Relaxed structures: amorphous SiO2/HfO2 with an oxide layer of 75% Ti and 25% Ba

Each slab has the added oxide between SiO2 below and HfO2 above. Learned potentials melted, quenched and relaxed it. DFT then relaxed only its middle, for up to 12 steps.

A slab (Ba2Hf24O110Si24Ti6), relaxed in r2SCAN:
166
Lattice="10.5 0 0 0 10.5 0 0 0 29" pbc="T T F"
O 3.533 9.895 5.135
O 1.272 0.677 5.224
O 3.287 2.171 5.191
O 3.229 7.18 5.484
O 9.991 2.781 5.578
Si 2.821 0.724 5.738
O 2.45 4.68 5.702
O 9.232 0.253 5.927
O 5.011 3.895 5.879
Si 0.002 1.269 5.985
O 7.404 2.807 6.034
Si 3.462 3.5 6.098
Si 3.416 8.642 6.166
Si 2.376 6.126 6.396
Si 8.826 3.444 6.506
O 8.62 5.064 6.605
O 0.836 6.633 6.558
Si 6.089 3.212 6.882
O 1.993 8.897 6.962
O 4.726 8.61 7.099
O 7.237 9.408 7.053
Si 8.752 9.887 7.227
O 3.221 0.674 7.344
O 6.768 6.92 7.298
O 9.786 8.64 7.399
O 0.48 1.343 7.545
Si 0.744 7.982 7.488
O 5.498 1.942 7.704
O 3.233 3.182 7.697
Si 7.53 5.58 7.721
Si 6.188 8.374 7.716
O 6.457 4.384 7.933
O 3.021 6.167 7.911
O 9.069 2.975 8.048
Si 3.953 1.817 8.246
O 8.807 0.345 8.546
Si 9.789 1.639 8.605
O 8.415 5.89 9.046
O 1.173 7.607 9.047
Si 2.599 6.825 9.349
O 6.156 8.807 9.27
O 3.879 7.725 9.678
O 3.866 1.421 9.805
O 10.135 1.892 10.132
O 1.946 2.978 10.33
O 10.335 4.541 10.418
Si 5.183 8.278 10.441
Si 8.961 5.376 10.474
O 2.364 6.021 10.748
Si 0.424 3.096 10.91
Si 2.765 1.723 10.971
O 7.811 4.497 11.192
O 6.126 7.187 11.201
O 9.064 6.701 11.473
O 4.599 9.357 11.496
O 1.835 0.615 11.665
O 4.331 4.695 11.935
Si 3.168 5.813 12.157
O 3.433 2.291 12.374
Ti 7.404 6.741 12.383
Ba 0.241 8.898 12.37
O 0.459 2.827 12.472
O 8.38 1.885 12.555
Ti 7.584 3.427 12.728
O 3.939 7.129 12.653
Si 4.446 3.433 12.93
Si 4.051 8.738 12.924
O 5.879 2.765 13.082
O 2.141 5.31 13.312
O 2.582 9.105 13.414
O 6.994 5.356 13.454
Ti 1.592 1.596 13.584
O 7.628 8.052 13.636
O 5.251 9.143 13.931
O 7.48 0.067 14.217
O 0.175 0.525 14.171
O 3.939 3.819 14.431
Hf 8.879 1.47 14.502
O 8.319 3.508 14.46
Si 6.777 9.157 14.529
O 2.871 0.816 14.673
O 1.468 3.07 14.721
Si 2.376 4.388 14.665
O 0.667 8.13 15.098
Ti 7.661 5.325 15.274
O 9.296 6.117 15.445
Hf 2.123 9.55 15.476
O 6.111 6.506 15.651
Ba 5.356 1.57 15.758
O 2.282 5.181 16.032
O 3.651 8.462 16.033
Si 10.168 7.356 16.136
O 6.495 9.059 16.145
O 8.095 1.461 16.341
O 9.026 8.445 16.489
Ti 5.139 7.619 16.622
O 7.186 4.421 16.707
O 1.634 0.155 17.061
O 0.46 6.854 17.481
O 4.251 0.317 17.823
O 4.037 6.399 17.812
O 3.917 3.283 17.918
Hf 2.524 4.913 17.975
O 1.449 3.141 18.069
Hf 7.992 8.7 18.125
Hf 2.517 1.426 18.227
O 9.283 3.27 18.155
Hf 8.241 1.46 18.319
O 9.45 10.284 18.268
O 8.469 6.663 18.409
O 5.987 8.005 18.418
Hf 7.86 4.725 18.556
O 6.734 2.75 18.867
O 6.91 10.425 18.876
Hf 10.332 6.829 19.449
O 1.113 5.204 19.451
Hf 5.036 10.199 19.483
Hf 0.11 3.255 19.634
Hf 5.023 3.386 19.597
O 6.208 5.174 19.588
Hf 4.876 6.737 19.591
O 0.961 8.589 19.631
O 1.197 1.166 19.708
Ti 0.044 10.089 19.759
O 4.046 1.522 20.04
O 3.716 5.005 20.022
O 8.981 8.543 20.046
O 9.204 1.625 20.144
O 9.213 4.917 20.131
O 4.017 8.547 20.082
O 5.067 3.274 21.722
O 10.32 3.269 21.738
O 5.069 6.776 21.718
O 10.32 6.771 21.739
O 5.067 10.277 21.722
O 10.318 10.267 21.736
O 2.542 3.274 21.92
O 7.794 3.277 21.927
O 2.539 6.774 21.916
O 7.796 6.779 21.927
O 2.54 10.271 21.917
O 7.792 10.28 21.929
Hf 3.659 1.523 22.203
Hf 8.91 1.527 22.223
Hf 3.658 5.026 22.203
Hf 8.911 5.027 22.223
Hf 3.658 8.524 22.201
Hf 8.91 8.529 22.221
Hf 1.079 3.27 23.318
Hf 6.32 3.278 23.31
Hf 1.078 6.771 23.317
Hf 6.32 6.778 23.307
Hf 1.078 10.269 23.316
Hf 6.319 10.279 23.311
O 2.229 1.52 23.735
O 5.029 1.53 23.679
O 7.47 1.53 23.745
O 10.287 1.52 23.691
O 2.226 5.025 23.735
O 5.027 5.031 23.677
O 7.467 5.029 23.74
O 10.283 5.019 23.696
O 2.227 8.518 23.735
O 5.027 8.528 23.675
O 7.467 8.53 23.741
O 10.283 8.527 23.695

A slab (Ba2Hf24O110Si24Ti6), relaxed in r2SCAN:
166
Lattice="10.5 0 0 0 10.5 0 0 0 29" pbc="T T F"
O 6.418 1.572 5.302
O 6.151 4.342 5.328
O 4.098 6.416 5.303
O 1.29 6.825 5.347
O 9.166 7.465 5.447
O 8.534 3.008 5.475
O 7.341 9.453 5.609
O 0.769 2.7 5.874
Si 6.956 3.012 5.871
O 10.021 4.987 5.937
Si 5.498 5.743 5.935
O 6.619 6.899 5.879
O 4.811 10.078 5.867
Si 2.75 7.057 6.042
Si 6.309 0.128 6.061
Si 10.364 6.546 6.077
Si 7.791 7.989 6.162
O 2.642 0.963 6.332
Si 9.867 3.431 6.282
O 2.774 8.665 6.273
Si 3.431 10.082 6.696
Si 2.055 2.389 6.83
O 3.116 3.634 6.85
O 5.06 5.32 7.442
O 2.64 6.227 7.436
O 6.863 2.955 7.504
O 6.517 0.387 7.646
O 10.346 6.828 7.688
Si 3.524 4.917 7.795
O 8.091 8.083 7.769
O 9.66 3.035 7.857
O 3.594 10.123 8.302
O 1.585 2.335 8.388
Si 6.589 1.735 8.532
Si 9.029 7.041 8.608
O 8.13 5.674 8.782
O 5.117 2.21 9.074
Si 0.208 2.865 9.115
O 3.569 4.434 9.336
O 7.557 1.442 9.788
Si 3.551 9.657 9.84
O 0.188 4.293 9.95
O 4.523 8.356 9.936
Si 4.747 3.504 9.964
O 9.504 7.536 10.039
Si 7.309 5.426 10.147
O 6.106 4.356 10.186
O 10.436 1.77 10.288
O 6.646 6.847 10.487
O 2.154 9.203 10.527
O 6.655 9.554 10.522
O 3.982 0.428 10.743
Si 5.854 8.201 10.84
O 9.133 9.99 10.756
Si 7.697 0.228 10.882
O 8.366 4.816 11.235
Si 9.464 8.52 11.32
O 4.277 2.995 11.421
Si 10.009 4.625 11.422
Si 3.605 1.546 11.847
Si 0.376 1.88 11.868
O 2.009 1.86 11.927
O 0.36 8.441 12.122
Si 1.921 8.818 12.108
O 0.037 5.865 12.272
O 7.459 0.804 12.366
O 10.294 3.324 12.357
O 5.475 8.099 12.389
O 8.459 7.967 12.463
O 2.897 7.597 12.561
O 10.178 0.831 12.894
O 4.5 1.162 13.133
O 2.109 10.007 13.183
Si 4.302 7.605 13.394
Ba 6.444 4.099 13.499
Ti 9.504 6.808 13.547
O 4.693 6.15 14.002
Ti 8.249 0.85 14.077
O 8.546 5.538 14.23
Ti 0.877 0.319 14.421
O 8.167 2.484 14.489
O 4.313 8.787 14.508
Ti 4.802 0.041 14.553
O 1.205 1.886 14.929
O 10.411 7.613 14.912
O 6.627 0.237 15.181
O 9.564 0.155 15.259
O 3.612 0.836 15.542
Ba 10.09 3.822 15.666
O 2.505 6.614 15.669
Hf 4.311 5.804 16.015
O 5.462 4.097 16.122
O 1.285 9.813 16.128
Hf 1.079 7.558 16.475
O 5.321 7.209 16.857
Ti 6.605 0.023 17.196
O 4.905 9.824 17.153
Hf 2.953 0.096 17.254
Hf 10.098 0.139 17.267
O 0.173 5.937 17.279
O 8.276 9.587 17.398
O 3.295 4.732 17.467
O 9.212 1.899 17.625
O 6.537 1.703 17.799
O 2.769 8.514 17.81
O 3.695 1.936 17.994
Hf 5.137 3.402 17.981
O 1.248 1.1 18.059
O 8.249 5.257 18.318
Hf 5.106 8.152 18.513
O 0.138 8.958 18.47
O 5.265 5.364 18.792
O 6.425 9.706 19.012
Hf 10.22 5.394 19.122
Hf 8.137 2.105 19.294
O 1.357 3.969 19.276
Hf 3.022 5.342 19.326
Hf 8.268 8.792 19.338
Hf 2.313 2.138 19.435
O 6.749 7.324 19.432
O 6.62 3.468 19.512
Ti 6.998 5.398 19.532
O 1.393 6.642 19.501
Hf 1.851 8.617 19.577
O 2.982 10.467 19.628
O 8.967 0.197 19.876
O 3.838 3.531 19.932
O 3.798 7.302 19.888
O 9.318 3.584 19.952
O 9.295 7.078 19.964
O 2.619 1.858 21.534
O 7.869 1.858 21.537
O 2.619 5.36 21.534
O 7.869 5.359 21.537
O 2.619 8.858 21.534
O 7.869 8.856 21.536
O 5.148 1.857 21.732
O 10.396 1.855 21.736
O 5.148 5.356 21.731
O 10.396 5.355 21.735
O 5.147 8.857 21.731
O 10.397 8.855 21.733
Hf 4.036 0.108 22.018
Hf 9.286 0.103 22.021
Hf 4.035 3.608 22.017
Hf 9.284 3.604 22.022
Hf 4.035 7.107 22.017
Hf 9.284 7.104 22.022
Hf 1.372 1.854 23.121
Hf 6.621 1.856 23.122
Hf 1.372 5.354 23.122
Hf 6.622 5.356 23.122
Hf 1.373 8.853 23.12
Hf 6.62 8.856 23.121
O 0.227 0.103 23.547
O 2.669 0.106 23.491
O 5.476 0.107 23.544
O 7.918 0.105 23.494
O 0.227 3.605 23.549
O 2.667 3.606 23.49
O 5.476 3.608 23.545
O 7.917 3.608 23.495
O 0.228 7.104 23.546
O 2.668 7.107 23.493
O 5.477 7.107 23.543
O 7.918 7.107 23.496

A slab (Ba2Hf24O110Si24Ti6), relaxed in r2SCAN:
166
Lattice="10.5 0 0 0 10.5 0 0 0 29" pbc="T T F"
O 2.559 4.74 5.183
O 4.433 6.752 5.197
O 5.259 4.156 5.253
O 10.474 4.151 5.52
Si 4.066 5.213 5.631
O 2.59 8.597 5.63
O 5.955 1.586 5.737
O 5.133 9.379 5.693
O 7.864 3.404 5.931
O 10.284 9.016 5.908
Si 4.122 8.143 6.036
Si 6.244 3.152 6.117
Si 1.242 4.993 6.135
O 0.971 6.608 6.166
O 7.634 10.082 6.194
Si 1.165 8.214 6.337
Si 6.064 0.06 6.351
Si 9.262 3.897 6.595
Si 8.955 9.348 6.833
O 3.843 5.244 7.23
O 9.126 5.378 7.237
O 8.441 7.936 7.407
O 4.256 7.725 7.634
O 5.896 3.523 7.663
O 1.379 4.453 7.686
O 9.848 2.943 7.809
O 5.434 0.229 7.851
O 1.408 8.662 7.87
O 6.817 6.023 8.011
O 9.446 10.3 8.047
Si 8.358 6.497 8.087
Si 3.867 6.323 8.424
Si 6.134 4.733 8.724
Si 0.545 3.571 8.784
O 2.381 6.494 8.884
Si 1.633 7.868 9.27
O 7.451 0.937 9.449
O 4.853 5.49 9.444
Si 8.919 0.185 9.523
Si 5.916 0.312 9.457
O 1.503 2.502 9.468
O 8.682 6.423 9.634
O 7.301 4.199 9.764
O 10.116 4.281 9.929
O 0.408 7.25 10.157
Si 8.671 4.947 10.308
O 8.652 9.302 10.319
O 6.084 9.399 10.301
O 10.088 0.958 10.356
O 4.851 1.119 10.425
O 2.458 8.212 10.704
Si 0.985 1.662 10.771
O 2.284 0.753 11.13
Si 7.365 9.02 11.252
O 2.219 5.508 11.404
Si 1.506 6.975 11.373
Si 3.738 1.362 11.604
O 0.719 2.807 11.93
O 3.532 2.967 11.864
O 8.551 5.168 11.881
O 7.312 7.553 11.855
Ti 2.101 3.98 12.37
O 7.494 10.06 12.57
O 10.051 9.347 12.673
Si 7.721 6.257 12.782
O 0.851 6.964 12.821
O 4.098 0.821 13.145
Si 8.941 10.314 13.336
O 9.299 1.351 13.485
O 6.476 5.678 13.519
O 1.597 1.327 13.827
O 8.912 6.755 13.859
Ti 10.486 8.068 13.915
O 1.683 4.047 14.125
Ti 0.099 2.463 14.204
Si 3.064 1.246 14.431
O 9.405 3.935 14.39
O 1.539 8.766 14.512
O 8.857 9.602 14.826
Ba 5.926 3.921 15.136
O 3.553 2.553 15.248
Ba 5.962 9.892 15.171
Ti 9.343 5.467 15.294
O 3.201 10.493 15.512
Si 2.102 9.301 15.921
O 7.043 1.526 15.984
O 0.382 2.12 15.958
O 10.167 7.396 15.954
Ti 2.308 4.151 16.062
O 3.623 5.284 16.06
O 7.812 5.56 16.204
O 0.514 5.086 16.257
Ti 9.184 8.915 16.537
O 3.049 8.171 16.62
O 7.496 8.29 16.726
O 0.721 9.819 16.694
O 2.429 2.927 17.632
Hf 0.351 1.287 17.744
O 5.54 2.96 17.815
O 8.982 10.479 17.759
O 5.554 0.258 17.919
Hf 7.263 1.64 17.874
Hf 0.369 6.373 17.938
Hf 3.648 6.699 17.934
O 9.137 2.462 17.963
O 2.155 5.339 17.974
O 5.593 5.922 17.966
Hf 7.526 6.607 18.057
O 2.294 0.458 18.178
O 9.147 5.332 18.222
Hf 3.953 1.667 18.291
O 9.482 7.903 18.356
O 1.677 7.696 18.807
O 4.138 8.314 19.122
Hf 5.641 4.296 19.445
O 7.189 8.243 19.386
O 0.547 2.724 19.477
Hf 9.214 3.818 19.503
Hf 2.137 4.021 19.515
Hf 2.265 9.445 19.482
Hf 8.939 9.448 19.534
Hf 5.657 9.521 19.518
O 7.315 3.046 19.576
O 3.912 2.941 19.809
O 0.335 10.321 19.825
O 7.404 0.279 19.921
O 0.456 5.352 19.923
O 3.853 5.518 19.881
O 7.283 5.56 19.936
O 3.958 0.254 20.001
O 2.139 4.299 21.597
O 5.64 4.3 21.598
O 9.142 4.299 21.596
O 2.141 9.548 21.599
O 5.639 9.549 21.599
O 9.142 9.549 21.599
O 2.14 1.574 21.791
O 5.64 1.575 21.793
O 9.138 1.575 21.791
O 2.139 6.826 21.789
O 5.64 6.826 21.792
O 9.14 6.825 21.791
Hf 0.388 0.459 22.081
Hf 3.889 0.459 22.082
Hf 7.389 0.46 22.082
Hf 0.389 5.71 22.079
Hf 3.889 5.711 22.08
Hf 7.389 5.711 22.08
Hf 2.14 3.045 23.18
Hf 5.64 3.046 23.181
Hf 9.14 3.046 23.18
Hf 2.14 8.295 23.181
Hf 5.641 8.296 23.182
Hf 9.141 8.295 23.182
O 0.389 1.899 23.604
O 3.89 1.899 23.607
O 7.389 1.898 23.609
O 0.389 4.34 23.554
O 3.889 4.34 23.554
O 7.392 4.339 23.553
O 0.39 7.147 23.605
O 3.889 7.148 23.606
O 7.39 7.147 23.608
O 0.391 9.59 23.556
O 3.89 9.589 23.557
O 7.39 9.588 23.556

A slab (Ba2Hf24O110Si24Ti6), relaxed in r2SCAN:
166
Lattice="10.5 0 0 0 10.5 0 0 0 29" pbc="T T F"
O 8.712 0.802 5.158
O 3.571 0.845 5.325
O 0.924 1.578 5.272
O 3.072 6.178 5.313
O 9.361 3.34 5.4
O 2.744 3.464 5.413
O 8.337 8.736 5.599
O 6.132 10.405 5.556
Si 9.87 1.815 5.737
O 0.664 5.128 5.721
Si 2.43 1.911 5.841
O 8.807 6.131 5.809
O 4.128 8.732 5.783
Si 7.721 10.218 5.901
Si 2.249 4.91 5.962
Si 9.651 4.77 6.143
Si 4.583 10.281 6.082
Si 3.612 7.319 6.37
Si 8.448 7.494 6.639
O 4.711 6.505 7.248
O 9.931 1.533 7.341
O 7.008 7.413 7.333
O 2.352 7.602 7.379
O 2.51 1.845 7.469
O 7.852 10.403 7.514
O 2.392 4.998 7.587
O 4.439 0.126 7.685
O 9.295 4.494 7.716
O 9.434 7.773 7.917
O 7.606 2.42 8.01
O 6.715 4.896 8.098
Si 6.062 6.389 8.108
Si 8.604 1.15 8.194
Si 2.115 6.365 8.418
Si 3.667 1.329 8.487
Si 7.96 3.932 8.468
O 4.771 2.489 8.863
O 0.706 6.635 9.222
Si 9.824 7.475 9.427
O 9.207 0.797 9.663
O 3.135 6.153 9.668
O 6.008 6.768 9.687
O 2.877 0.963 9.799
Ba 0.925 2.352 9.927
O 8.758 3.811 9.902
O 8.613 6.675 10.119
O 9.907 8.847 10.288
Si 5.093 2.934 10.4
O 6.509 3.634 10.359
Si 7.155 6.668 10.849
Si 9.387 10.237 10.942
O 3.94 3.982 10.991
Si 2.98 5.296 11.034
O 1.444 4.667 11.137
O 5.341 1.608 11.355
Si 7.932 3.951 11.351
O 7.982 10.356 11.707
O 0.176 0.243 11.84
O 7.215 5.38 11.802
O 6.863 7.895 11.854
O 9.451 4.344 12.114
O 7.706 2.582 12.291
O 3.049 6.337 12.275
Ti 6.742 1.102 12.377
Si 0.383 4.927 12.384
O 1.845 8.763 12.744
O 0.511 6.494 12.833
Si 1.97 7.201 13.161
Si 0.789 9.952 13.207
Si 6.523 7.789 13.424
O 1.019 4.083 13.628
O 5.18 6.921 13.787
O 6.385 9.272 14.021
O 1.687 0.531 14.067
O 5.91 1.145 14.063
O 10.1 9.393 14.057
O 5.901 4.122 14.275
O 7.534 6.877 14.342
O 2.328 7.052 14.754
Ti 6.037 5.743 14.91
O 3.237 2.373 15.04
Hf 5.187 2.506 15.197
O 8.857 3.835 15.179
Ti 0.168 3.945 15.202
Si 2.026 1.375 15.392
Ti 5.555 9.862 15.601
O 0.709 2.304 15.884
Ba 9.257 8.086 15.857
O 4.127 8.793 15.967
O 4.591 5.724 16.223
O 0.465 5.297 16.276
Ti 3.346 7.137 16.278
O 5.17 0.956 16.545
O 6.774 2.709 16.645
O 7.099 5.494 16.64
Ti 8.066 3.939 16.78
O 6.697 9.107 16.773
O 2.159 0.675 16.859
O 2.18 6.792 17.718
O 9.97 0.32 18.012
Hf 0.865 1.743 18
O 9.568 3.518 17.956
O 4.518 3.536 18.098
Hf 5.615 5.387 18.213
O 9.797 6.934 18.159
O 4.558 7.232 18.168
O 1.692 3.637 18.278
Hf 0.689 5.453 18.314
Hf 5.825 1.901 18.424
Hf 5.985 8.649 18.631
O 5.098 10.497 18.73
O 7.034 4.004 18.863
O 6.917 6.767 19.075
O 7.586 1.546 19.391
O 2.247 1.562 19.521
O 7.704 9.101 19.467
O 2.289 8.922 19.605
Hf 9.063 0.066 19.71
Hf 3.202 3.597 19.693
Hf 3.178 7.157 19.725
Hf 8.676 3.388 19.799
Hf 8.769 7.256 19.765
Hf 3.427 10.477 19.847
O 2.035 5.469 19.94
O 4.606 5.292 20.078
O 9.703 5.252 20.135
O 10.054 1.888 20.224
O 4.695 2.01 20.221
O 4.738 8.657 20.326
O 10.007 8.824 20.32
O 3.513 0.078 21.893
O 8.765 0.072 21.892
O 3.514 3.566 21.884
O 8.768 3.584 21.884
O 3.519 7.055 21.89
O 8.771 7.083 21.882
O 0.792 0.074 22.098
O 6.038 0.076 22.087
O 0.791 3.577 22.085
O 6.043 3.575 22.072
O 0.798 7.078 22.082
O 6.044 7.071 22.073
Hf 4.922 1.826 22.374
Hf 10.179 1.827 22.376
Hf 4.923 5.321 22.368
Hf 10.178 5.329 22.369
Hf 4.93 8.82 22.371
Hf 10.178 8.824 22.381
Hf 2.263 0.073 23.481
Hf 7.51 0.076 23.472
Hf 2.262 3.573 23.473
Hf 7.507 3.579 23.464
Hf 2.262 7.069 23.475
Hf 7.512 7.074 23.464
O 3.553 1.826 23.85
O 8.798 1.833 23.838
O 3.552 5.312 23.844
O 8.799 5.333 23.835
O 3.554 8.816 23.838
O 8.802 8.825 23.848
O 1.112 1.827 23.906
O 6.36 1.832 23.897
O 1.109 5.327 23.902
O 6.357 5.326 23.893
O 1.114 8.819 23.912
O 6.363 8.822 23.896

A slab (Ba2Hf24O110Si24Ti6), relaxed in r2SCAN:
166
Lattice="10.5 0 0 0 10.5 0 0 0 29" pbc="T T F"
O 4.519 5.859 5.166
O 6.736 7.377 5.305
O 4.384 8.617 5.268
O 4.951 3.143 5.501
O 8.844 5.83 5.644
O 5.227 0.574 5.703
Si 5.155 7.275 5.689
O 8.979 3.137 5.843
O 2.621 10.382 5.955
O 0.638 4.596 6.1
Si 4.517 4.554 6.157
Si 8.043 7.101 6.24
Si 4.161 9.939 6.175
O 8.569 0.456 6.349
O 9.036 8.365 6.302
O 1.422 2.11 6.41
Si 9.541 4.578 6.359
Si 5.426 1.963 6.518
Si 8.461 1.982 6.864
O 3.075 4.313 6.851
Si 1.598 0.597 6.991
Si 1.624 3.633 6.964
O 6.899 2.22 7.083
Si 9.264 9.726 7.139
O 0.322 10.137 7.183
O 5.689 4.797 7.264
O 5.017 7.252 7.316
O 7.51 6.721 7.738
O 4.37 9.854 7.814
O 4.508 1.939 7.872
O 9.303 4.631 7.993
Si 6.006 6.187 8.037
O 9.339 2.092 8.246
O 2.257 0.732 8.469
O 1.1 3.578 8.517
O 8.564 9.489 8.606
Si 3.866 0.668 8.655
Si 10.008 3.449 8.878
O 5.683 6.09 9.595
Si 9.387 9.178 9.974
O 9.593 7.575 10.149
O 0.398 9.8 10.116
O 4.287 0.702 10.163
O 9.622 3.468 10.453
O 2.988 8.939 10.8
O 3.704 4.725 10.86
O 1.007 5.855 10.875
O 5.89 9.172 10.939
Si 4.952 5.747 10.986
O 8.482 9.77 11.189
Si 1.503 9.4 11.26
Si 10.464 6.963 11.383
O 2.055 2.631 11.621
Si 4.423 8.737 11.563
O 4.538 7.11 11.748
Ti 1.988 4.548 11.755
O 6.139 4.927 11.79
Ba 4.699 2.177 11.857
Si 7.117 9.427 11.968
Si 9.643 3.325 12.074
O 0.809 8.173 12.077
O 1.657 0.119 12.303
O 10.129 1.796 12.546
O 9.366 6.483 12.478
Si 1.281 1.636 12.64
O 8.133 3.477 12.731
O 0.285 4.214 12.722
O 7.259 8.052 12.837
O 4.448 9.544 12.976
O 6.875 0.073 13.118
Si 6.893 4.486 13.136
O 2.759 4.842 13.342
Si 8.28 7.024 13.53
O 5.758 3.673 13.97
O 7.426 5.72 14.016
O 1.835 1.884 14.162
Ti 5.513 10.051 14.469
O 4.966 1.257 14.87
O 8.881 7.715 14.855
Ba 8.697 1.176 15.008
O 0.57 6.003 15.066
Hf 2.215 4.96 15.181
O 4.361 8.963 15.416
Ti 5.335 2.853 15.57
O 3.735 6.138 15.612
O 6.844 9.885 15.866
Ti 1.689 1.975 15.995
O 3.538 3.423 16.033
O 0.71 3.497 16.031
O 7.09 3.101 16.09
Ti 10.007 6.955 16.098
O 0.597 0.646 16.39
Ti 4.369 7.559 16.433
O 0.747 8.109 16.651
O 9.506 5.612 17.434
O 5.943 7.549 17.531
O 8.857 0.154 17.619
O 2.062 5.192 17.7
O 3.149 7.94 17.737
O 8.897 8.134 17.73
O 5.336 2.465 17.766
O 5.474 4.993 17.814
Hf 7.144 9.335 17.787
Hf 0.116 9.564 17.831
O 2.075 2.512 17.906
O 9.035 2.938 17.959
Hf 7.123 3.785 18.003
Hf 0.29 4.066 18.107
O 5.047 9.966 18.132
Hf 3.731 3.985 18.184
O 2.167 10.102 18.228
Si 3.596 9.41 18.732
Hf 9.119 6.77 19.244
Hf 8.911 1.416 19.31
O 7.493 5.453 19.257
Hf 5.741 6.525 19.293
Hf 2.087 6.696 19.253
O 7.162 0.247 19.366
Hf 5.392 1.234 19.412
O 0.108 0.318 19.526
Hf 1.909 1.284 19.484
O 3.794 5.603 19.545
O 0.342 5.554 19.559
O 0.38 8.105 19.567
O 7.127 2.736 19.753
O 0.316 2.827 19.805
O 3.768 2.798 19.831
O 7.244 7.988 19.75
O 3.675 0.228 19.907
O 3.757 8.198 19.873
O 2.017 6.925 21.438
O 5.51 6.92 21.442
O 9.009 6.922 21.439
O 2.02 1.669 21.463
O 5.513 1.667 21.464
O 9.007 1.667 21.465
O 2.017 4.195 21.648
O 5.522 9.45 21.639
O 2.019 9.452 21.636
O 9.017 9.45 21.637
O 5.512 4.193 21.658
O 9.013 4.192 21.653
Hf 0.265 3.081 21.945
Hf 3.764 3.077 21.95
Hf 0.268 8.335 21.916
Hf 3.769 8.333 21.918
Hf 7.267 8.332 21.92
Hf 7.262 3.079 21.951
Hf 2.02 0.411 23.04
Hf 5.519 0.411 23.043
Hf 9.017 0.411 23.042
Hf 2.016 5.673 23.027
Hf 5.513 5.673 23.034
Hf 9.014 5.673 23.029
O 0.266 1.706 23.415
O 3.766 1.705 23.424
O 7.262 1.707 23.425
O 0.264 6.965 23.388
O 3.762 6.965 23.395
O 7.262 6.965 23.397
O 0.267 4.526 23.463
O 3.761 4.523 23.47
O 7.265 4.526 23.468
O 0.269 9.763 23.454
O 3.77 9.761 23.454
O 7.271 9.762 23.459
